Relaxed surfaces of Gd2Mn2O7 (P21)

Miller indices refer to the conventional cell with roughly a = 7.6 Å, b = 5.4 Å, c = 12.5 Å, beta = 98.7°. A slab's termination, or an adsorbate's site, needn't be the most stable one. Unless it was free, the lattice is the bulk crystal's, which may come from another functional.

A (001) slab (8 Gd, 8 Mn and 28 O atoms, net moment 26 μB), relaxed in r2SCAN with the first 16 atoms held:
44
Lattice="5.2715 0 0 0.0002 7.4475 0 0 0 26.4101" pbc="T T F"
Gd 1.249 1.853 11.632
Mn 3.946 0.011 11.782
Mn 3.953 3.723 11.796
O 4.293 5.592 11.848
Gd 1.319 5.583 12.013
O 3.543 1.867 12.076
O 0.187 0.273 12.964
O 0.189 3.447 12.975
O 2.826 4 13.429
O 2.822 7.177 13.446
O 0.91 5.581 14.332
Gd 3.955 1.859 14.397
O 1.657 1.858 14.567
Mn 1.321 3.721 14.614
Mn 1.311 7.434 14.629
Gd 3.887 5.595 14.772
O 0.24 0.129 7.801
O 0.243 3.595 7.803
O 2.912 3.895 8.184
Gd 4.39 5.585 8.193
O 2.914 7.283 8.17
Gd 4.125 1.867 8.627
Mn 1.438 3.741 9.115
Mn 1.442 7.428 9.103
O 1.775 1.861 9.329
O 0.998 5.588 9.417
O 5.005 0.425 10.366
O 5.014 3.312 10.377
O 2.372 3.894 10.881
O 2.364 7.278 10.874
O 5 0.168 15.532
O 5.007 3.553 15.531
O 2.385 4.147 16.028
O 2.371 7.029 16.044
O 3.63 1.859 16.998
O 4.417 5.583 17.074
Mn 4.077 0.013 17.303
Mn 4.081 3.699 17.296
Gd 1.491 5.579 17.779
O 0.282 0.171 18.23
Gd 1.765 1.857 18.242
O 0.282 3.547 18.233
O 2.881 3.853 18.603
O 2.885 7.307 18.615
